Relaxed structures from a DFT study of interstitial Zn at the Ga core of the 30° Shockley partial in GaAs (F-43m)

They can include metastable forms and reference structures, such as a clean host or a free molecule. Learned potentials proposed many of the starting structures, and made any amorphous part.

The defect in the perfect supercell (As288Ga288Zn), relaxed in r2SCAN:
577
Lattice="20.8284 -19.6372 0 20.8284 19.6372 0 0 0 16.0337" pbc="T T T"
As 20.828 -17.18 0
Ga 23.142 -16.363 0
As 16.199 -13.91 0
As 23.14 -13.909 0
Ga 18.513 -13.092 0
Ga 25.452 -13.089 0.001
As 11.572 -10.637 0
As 18.512 -10.639 -0.001
As 25.445 -10.635 0.002
Ga 13.885 -9.82 -0.001
Ga 20.824 -9.819 -0.001
Ga 27.754 -9.813 0.008
As 13.886 -7.366 0
As 20.827 -7.364 -0.001
As 27.766 -7.358 0.001
Ga 16.201 -6.55 0
Ga 9.259 -6.548 0.001
Ga 23.14 -6.544 0
Ga 30.076 -6.529 0.008
As 9.257 -4.095 0
As 16.201 -4.097 0.001
As 23.141 -4.089 0
As 30.081 -4.078 0.002
As 37.033 -4.081 0
Ga 4.631 -3.273 0.001
Ga 11.572 -3.28 0.001
Ga 18.514 -3.276 0
Ga 25.455 -3.269 0
Ga 32.397 -3.267 0.001
As 4.627 -0.819 0
As 11.572 -0.827 0.001
As 18.515 -0.821 0
As 25.456 -0.815 0
As 32.399 -0.813 0
As 39.345 -0.813 0.001
Ga 0.002 0.004 0
Ga 6.941 -0.006 0.001
Ga 13.894 -0.029 0.013
Ga 20.828 0.001 0
Ga 27.769 0.006 -0.001
Ga 34.714 0.003 0
As 6.938 2.449 0
As 13.899 2.416 0.018
As 20.83 2.455 0
As 27.77 2.46 0
As 34.714 2.456 0
Ga 9.252 3.258 0
Ga 16.204 3.257 0.004
Ga 23.143 3.275 0
Ga 30.085 3.276 0
Ga 37.028 3.273 0
As 9.234 5.717 0.004
As 16.216 5.717 0.017
As 23.146 5.729 0
As 30.086 5.729 0
Ga 11.55 6.514 0.036
Ga 18.531 6.548 0.004
Ga 25.46 6.55 0
Ga 32.4 6.546 0
As 18.555 9.002 0.018
As 25.463 9.003 0.001
Ga 20.859 9.822 0.013
Ga 27.776 9.819 0
Ga 13.91 9.852 0.036
As 13.889 12.3 0.004
As 20.837 12.277 0.001
As 27.773 12.273 0
Ga 16.213 13.104 0
Ga 23.149 13.095 0.002
As 23.146 15.549 0.001
Ga 18.52 16.372 0.001
As 11.531 9.03 0.064
Ga 19.671 -16.364 2.004
As 19.669 -13.91 2.004
As 26.605 -13.909 2.007
Ga 15.042 -13.092 2.004
Ga 21.982 -13.091 2.004
As 15.041 -10.638 2.003
As 21.978 -10.637 2.004
As 28.89 -10.634 2.021
Ga 10.417 -9.819 2.004
Ga 17.354 -9.821 2.002
Ga 24.289 -9.816 2.006
As 10.416 -7.366 2.005
As 17.357 -7.368 2.004
As 24.296 -7.361 2.004
As 31.228 -7.327 2.021
Ga 12.73 -6.55 2.005
Ga 19.669 -6.547 2.003
Ga 26.608 -6.54 2.007
Ga 33.55 -6.532 2.013
As 5.789 -4.09 2.005
As 12.731 -4.097 2.005
As 19.671 -4.093 2.003
As 26.611 -4.086 2.004
As 33.554 -4.081 2.007
Ga 8.103 -3.274 2.005
Ga 15.048 -3.288 2.011
Ga 21.984 -3.271 2.003
Ga 28.923 -3.262 2.006
Ga 35.871 -3.268 2.005
As 1.157 -0.817 2.005
As 8.101 -0.82 2.005
As 15.052 -0.838 2.015
As 21.985 -0.817 2.003
As 28.925 -0.809 2.004
As 35.871 -0.814 2.005
Ga 3.471 0 2.005
Ga 10.416 -0.005 2.004
Ga 17.36 -0.007 2.007
Ga 24.299 0.003 2.003
Ga 31.241 0.005 2.004
Ga 38.186 0.003 2.005
As 17.362 2.448 2.008
As 3.469 2.454 2.005
As 10.415 2.451 2.006
As 24.3 2.457 2.004
As 31.242 2.458 2.004
As 38.185 2.456 2.004
Ga 5.783 3.272 2.005
Ga 12.733 3.256 2.008
Ga 19.675 3.272 2.006
Ga 26.613 3.279 2.003
Ga 33.556 3.274 2.004
As 12.738 5.715 2.022
As 19.68 5.728 2.008
As 26.616 5.732 2.003
As 33.557 5.728 2.004
Ga 8.087 6.549 2.013
Ga 15.048 6.543 2.011
Ga 21.994 6.548 2.007
Ga 28.93 6.548 2.004
As 15.059 8.998 2.022
As 22.008 9.002 2.015
As 28.932 9.002 2.004
Ga 17.375 9.823 2.008
Ga 24.317 9.822 2.011
As 17.362 12.277 2.006
As 24.306 12.276 2.006
Ga 19.678 13.095 2.004
Ga 26.619 13.093 2.005
As 19.674 15.549 2.005
Ga 21.988 16.366 2.005
Ga 31.183 -9.775 2.081
As 20.827 -17.183 4.009
Ga 23.14 -16.364 4.009
As 16.198 -13.91 4.008
As 23.136 -13.91 4.009
Ga 18.511 -13.093 4.007
Ga 25.448 -13.089 4.011
As 11.574 -10.637 4.008
As 18.507 -10.64 4.006
As 25.433 -10.635 4.016
Ga 13.887 -9.82 4.008
Ga 20.817 -9.819 4.006
Ga 27.742 -9.814 4.02
As 13.887 -7.367 4.009
As 20.825 -7.365 4.007
As 27.764 -7.358 4.011
Ga 16.203 -6.554 4.011
Ga 9.261 -6.546 4.009
Ga 23.137 -6.543 4.007
Ga 30.072 -6.518 4.02
As 9.26 -4.092 4.009
As 16.205 -4.102 4.012
As 23.14 -4.089 4.007
As 30.076 -4.068 4.016
As 37.028 -4.089 4.008
Ga 4.631 -3.272 4.009
Ga 11.574 -3.276 4.009
Ga 18.516 -3.277 4.009
Ga 25.453 -3.268 4.007
Ga 32.395 -3.263 4.011
As 4.63 -0.817 4.008
As 11.574 -0.821 4.009
As 18.518 -0.822 4.01
As 25.455 -0.814 4.007
As 32.398 -0.811 4.009
As 39.342 -0.817 4.009
Ga 0 0 4.009
Ga 6.944 0 4.009
Ga 13.89 -0.009 4.011
Ga 20.83 0 4.009
Ga 27.767 0.012 4.006
Ga 34.713 0.003 4.009
As 13.89 2.446 4.012
As 6.942 2.455 4.008
As 20.832 2.454 4.009
As 27.77 2.464 4.006
As 34.713 2.457 4.009
Ga 9.256 3.272 4.009
Ga 16.203 3.269 4.01
Ga 23.145 3.274 4.009
Ga 30.085 3.277 4.008
Ga 37.027 3.273 4.008
As 9.254 5.728 4.01
As 16.206 5.725 4.012
As 23.149 5.728 4.01
As 30.087 5.73 4.008
Ga 11.567 6.548 4.016
Ga 18.52 6.547 4.01
Ga 25.462 6.549 4.009
Ga 32.401 6.547 4.008
As 11.569 9.003 4.025
As 18.525 9.002 4.012
As 25.47 9.002 4.013
Ga 13.882 9.824 4.016
Ga 20.839 9.821 4.011
Ga 27.781 9.821 4.011
As 13.884 12.278 4.01
As 20.833 12.275 4.009
As 27.776 12.275 4.009
Ga 16.201 13.094 4.009
Ga 23.147 13.094 4.009
As 23.145 15.548 4.009
Ga 18.515 16.366 4.009
Ga 19.669 -16.366 6.012
As 19.666 -13.912 6.012
As 26.61 -13.908 6.012
Ga 15.042 -13.092 6.013
Ga 21.978 -13.092 6.012
As 15.042 -10.639 6.013
As 21.965 -10.638 6.012
As 28.919 -10.631 6.012
Ga 10.421 -9.818 6.013
Ga 17.355 -9.824 6.013
Ga 24.272 -9.816 6.012
Ga 31.235 -9.812 6.012
As 10.418 -7.364 6.013
As 17.359 -7.372 6.013
As 24.291 -7.361 6.012
As 31.235 -7.355 6.012
Ga 12.731 -6.548 6.013
Ga 19.671 -6.548 6.012
Ga 26.604 -6.538 6.012
Ga 33.55 -6.54 6.013
As 5.789 -4.09 6.013
As 12.731 -4.094 6.012
As 19.673 -4.094 6.013
As 26.608 -4.083 6.012
As 33.554 -4.086 6.012
Ga 8.103 -3.273 6.013
Ga 15.046 -3.28 6.013
Ga 21.985 -3.272 6.013
Ga 35.87 -3.271 6.012
Ga 28.916 -3.246 6.012
As 1.158 -0.817 6.013
As 8.102 -0.818 6.013
As 15.048 -0.826 6.013
As 21.987 -0.818 6.013
As 28.922 -0.797 6.012
As 35.87 -0.816 6.013
Ga 3.472 0.001 6.013
Ga 10.416 -0.002 6.013
Ga 17.36 -0.004 6.013
Ga 24.3 0.003 6.013
Ga 31.24 0.009 6.012
Ga 38.184 0 6.013
As 3.47 2.455 6.012
As 10.415 2.454 6.012
As 17.361 2.451 6.013
As 24.302 2.456 6.013
As 31.241 2.461 6.013
As 38.183 2.454 6.012
Ga 5.784 3.274 6.013
Ga 12.73 3.269 6.013
Ga 19.675 3.272 6.013
Ga 26.615 3.278 6.013
Ga 33.556 3.276 6.013
As 12.73 5.726 6.013
As 19.677 5.728 6.013
As 26.618 5.731 6.013
As 33.557 5.729 6.013
Ga 15.044 6.547 6.013
Ga 21.991 6.547 6.013
Ga 28.932 6.548 6.013
Ga 8.094 6.551 6.012
As 15.045 9.001 6.013
As 21.995 9.002 6.013
As 28.938 9.002 6.013
Ga 17.362 9.82 6.013
Ga 24.308 9.822 6.013
As 17.359 12.275 6.012
As 24.304 12.276 6.013
Ga 19.674 13.093 6.013
Ga 26.618 13.093 6.013
As 19.673 15.547 6.013
Ga 21.987 16.366 6.013
As 20.826 -17.183 8.016
Ga 23.14 -16.365 8.016
As 16.198 -13.91 8.017
As 23.136 -13.91 8.015
Ga 18.511 -13.093 8.018
Ga 25.448 -13.09 8.014
As 11.574 -10.637 8.018
As 18.508 -10.64 8.019
As 25.432 -10.635 8.008
Ga 13.887 -9.82 8.017
Ga 20.818 -9.819 8.018
Ga 27.74 -9.813 8.003
As 13.887 -7.367 8.017
As 20.825 -7.365 8.018
As 27.763 -7.357 8.013
Ga 16.203 -6.554 8.015
Ga 9.261 -6.546 8.016
Ga 23.138 -6.543 8.017
Ga 30.071 -6.516 8.003
As 9.26 -4.092 8.016
As 16.205 -4.102 8.013
As 23.14 -4.089 8.017
As 30.076 -4.066 8.008
As 37.028 -4.089 8.016
Ga 4.631 -3.272 8.016
Ga 11.574 -3.276 8.016
Ga 18.516 -3.277 8.016
Ga 25.453 -3.268 8.017
Ga 32.395 -3.263 8.014
As 4.63 -0.817 8.017
As 11.574 -0.821 8.016
As 18.518 -0.822 8.015
As 25.456 -0.814 8.018
As 32.398 -0.811 8.016
As 39.342 -0.818 8.016
Ga -0.001 0 8.016
Ga 6.944 0 8.017
Ga 13.89 -0.009 8.015
Ga 20.83 0 8.016
Ga 27.767 0.011 8.019
Ga 34.713 0.004 8.016
As 13.89 2.446 8.014
As 6.942 2.455 8.016
As 20.832 2.454 8.016
As 27.77 2.463 8.018
As 34.713 2.457 8.017
Ga 9.256 3.272 8.016
Ga 16.203 3.269 8.016
Ga 23.146 3.274 8.016
Ga 30.085 3.277 8.018
Ga 37.027 3.273 8.017
As 9.254 5.728 8.015
As 16.205 5.725 8.014
As 23.149 5.728 8.015
As 30.087 5.73 8.017
Ga 11.567 6.549 8.009
Ga 18.52 6.547 8.016
Ga 25.462 6.549 8.016
Ga 32.401 6.546 8.017
As 11.568 9.004 7.998
As 18.524 9.001 8.014
As 25.469 9.003 8.013
Ga 13.882 9.824 8.009
Ga 20.839 9.821 8.015
Ga 27.781 9.82 8.015
As 13.885 12.278 8.015
As 20.833 12.275 8.016
As 27.776 12.274 8.016
Ga 16.201 13.094 8.016
Ga 23.147 13.094 8.017
As 23.145 15.548 8.017
Ga 18.515 16.366 8.017
Ga 31.179 -9.772 9.938
Ga 19.67 -16.364 10.021
As 19.669 -13.911 10.021
As 26.605 -13.909 10.018
Ga 15.042 -13.092 10.021
Ga 21.982 -13.091 10.02
As 15.042 -10.638 10.022
As 21.978 -10.637 10.02
As 28.889 -10.633 10.001
Ga 10.417 -9.819 10.021
Ga 17.354 -9.821 10.022
Ga 24.289 -9.816 10.018
As 10.416 -7.366 10.021
As 17.357 -7.368 10.021
As 24.295 -7.362 10.02
As 31.227 -7.326 10.001
Ga 12.73 -6.549 10.02
Ga 19.67 -6.547 10.021
Ga 26.608 -6.54 10.018
Ga 33.55 -6.533 10.011
As 5.789 -4.09 10.02
As 12.731 -4.096 10.02
As 19.671 -4.092 10.021
As 26.611 -4.086 10.02
As 33.554 -4.081 10.018
Ga 8.103 -3.274 10.021
Ga 15.048 -3.288 10.015
Ga 21.984 -3.271 10.021
Ga 28.923 -3.261 10.019
Ga 35.871 -3.268 10.02
As 1.157 -0.817 10.02
As 8.101 -0.819 10.021
As 15.051 -0.838 10.012
As 21.985 -0.817 10.021
As 28.925 -0.809 10.021
As 35.871 -0.814 10.02
Ga 3.471 0 10.02
Ga 10.416 -0.005 10.021
Ga 17.36 -0.007 10.019
Ga 24.299 0.003 10.022
Ga 31.241 0.005 10.021
Ga 38.185 0.003 10.02
As 17.362 2.448 10.017
As 3.469 2.454 10.02
As 10.415 2.451 10.019
As 24.3 2.457 10.022
As 31.242 2.458 10.021
As 38.185 2.456 10.02
Ga 5.782 3.273 10.02
Ga 12.732 3.257 10.018
Ga 19.675 3.272 10.02
Ga 26.613 3.279 10.022
Ga 33.556 3.274 10.021
As 12.737 5.716 10.005
As 19.68 5.728 10.017
As 26.616 5.732 10.022
As 33.557 5.728 10.021
Ga 8.087 6.549 10.011
Ga 15.048 6.543 10.016
Ga 21.994 6.548 10.018
Ga 28.93 6.548 10.021
As 15.057 8.998 10.005
As 22.007 9.002 10.012
As 28.932 9.002 10.021
Ga 17.374 9.823 10.018
Ga 24.316 9.822 10.015
As 17.361 12.277 10.019
As 24.306 12.276 10.02
Ga 19.677 13.095 10.021
Ga 26.619 13.093 10.02
As 19.673 15.549 10.021
Ga 21.988 16.366 10.021
As 20.828 -17.181 12.025
Ga 23.142 -16.363 12.024
As 16.199 -13.91 12.025
As 23.139 -13.909 12.024
Ga 18.513 -13.092 12.025
Ga 25.452 -13.089 12.024
As 11.572 -10.637 12.026
As 18.512 -10.639 12.025
As 25.445 -10.635 12.022
Ga 13.886 -9.82 12.026
Ga 20.824 -9.819 12.025
Ga 27.754 -9.813 12.016
As 13.886 -7.366 12.025
As 20.827 -7.364 12.025
As 27.766 -7.359 12.023
Ga 16.201 -6.55 12.026
Ga 9.259 -6.548 12.025
Ga 23.14 -6.544 12.025
Ga 30.075 -6.529 12.016
As 9.258 -4.095 12.025
As 16.202 -4.097 12.025
As 23.141 -4.089 12.025
As 30.081 -4.078 12.022
As 37.032 -4.082 12.025
Ga 4.631 -3.273 12.024
Ga 11.572 -3.28 12.024
Ga 18.514 -3.276 12.025
Ga 25.454 -3.269 12.025
Ga 32.397 -3.266 12.024
As 4.627 -0.819 12.024
As 11.572 -0.827 12.025
As 18.515 -0.821 12.025
As 25.456 -0.815 12.025
As 32.399 -0.813 12.025
As 39.344 -0.813 12.024
Ga 0.002 0.003 12.025
Ga 6.941 -0.005 12.024
Ga 13.894 -0.028 12.014
Ga 20.828 0 12.025
Ga 27.769 0.006 12.025
Ga 34.714 0.003 12.025
As 6.938 2.45 12.024
As 13.898 2.417 12.007
As 20.83 2.455 12.025
As 27.77 2.46 12.025
As 34.714 2.457 12.025
Ga 9.252 3.259 12.024
Ga 16.204 3.257 12.021
Ga 23.144 3.275 12.025
Ga 30.085 3.276 12.025
Ga 37.028 3.274 12.025
As 9.235 5.718 12.022
As 16.216 5.717 12.01
As 23.146 5.729 12.025
As 30.086 5.729 12.025
Ga 11.55 6.516 11.991
Ga 18.531 6.549 12.021
Ga 25.459 6.55 12.025
Ga 32.4 6.546 12.025
As 11.527 9.033 11.954
As 18.554 9.004 12.008
As 25.463 9.003 12.025
Ga 20.858 9.823 12.014
Ga 27.776 9.819 12.025
Ga 13.908 9.851 11.991
As 13.888 12.299 12.022
As 20.837 12.278 12.025
As 27.773 12.273 12.025
Ga 16.213 13.103 12.024
Ga 23.149 13.095 12.024
As 23.146 15.549 12.025
Ga 18.519 16.372 12.025
Ga 19.671 -16.364 14.029
As 19.67 -13.91 14.029
As 26.607 -13.909 14.029
Ga 15.042 -13.092 14.029
Ga 21.983 -13.091 14.029
As 15.042 -10.638 14.029
As 21.98 -10.637 14.029
As 28.9 -10.637 14.029
Ga 10.416 -9.819 14.03
Ga 17.356 -9.821 14.03
Ga 24.293 -9.816 14.029
Ga 31.195 -9.783 14.028
As 10.415 -7.365 14.03
As 17.357 -7.368 14.03
As 24.297 -7.362 14.029
As 31.235 -7.334 14.029
Ga 12.73 -6.549 14.029
Ga 19.67 -6.547 14.029
Ga 26.61 -6.541 14.029
Ga 33.556 -6.533 14.03
As 5.781 -4.098 14.029
As 12.73 -4.095 14.029
As 19.671 -4.093 14.029
As 26.612 -4.087 14.029
As 33.556 -4.081 14.029
Ga 8.094 -3.286 14.03
Ga 15.045 -3.281 14.03
Ga 21.984 -3.272 14.029
Ga 28.925 -3.265 14.029
Ga 35.873 -3.268 14.029
As 1.162 -0.809 14.029
As 8.088 -0.836 14.029
As 15.045 -0.828 14.03
As 21.985 -0.817 14.03
As 28.926 -0.811 14.029
As 35.872 -0.814 14.029
Ga 3.475 0.005 14.029
Ga 10.4 -0.028 14.03
Ga 17.357 -0.006 14.03
Ga 24.299 0.003 14.029
Ga 31.241 0.004 14.029
Ga 38.187 0.003 14.029
As 10.392 2.417 14.029
As 17.36 2.45 14.029
As 3.472 2.458 14.029
As 24.3 2.457 14.03
As 31.242 2.458 14.029
As 38.185 2.456 14.029
Ga 12.728 3.15 14.03
Ga 5.785 3.273 14.029
Ga 19.674 3.272 14.029
Ga 26.614 3.277 14.029
Ga 33.556 3.274 14.029
As 12.729 5.63 14.03
As 19.677 5.727 14.029
As 26.615 5.731 14.029
As 33.557 5.728 14.029
Ga 8.091 6.546 14.03
Ga 15.086 6.516 14.03
Ga 21.991 6.549 14.03
Ga 28.93 6.548 14.029
Zn 12.737 8.178 14.026
As 15.137 9.034 14.03
As 21.994 9.003 14.03
As 28.931 9.001 14.03
Ga 24.306 9.819 14.03
Ga 17.474 9.863 14.031
As 17.385 12.309 14.029
As 24.301 12.273 14.03
Ga 19.694 13.117 14.03
Ga 26.614 13.087 14.03
As 19.685 15.567 14.029
Ga 21.996 16.377 14.03
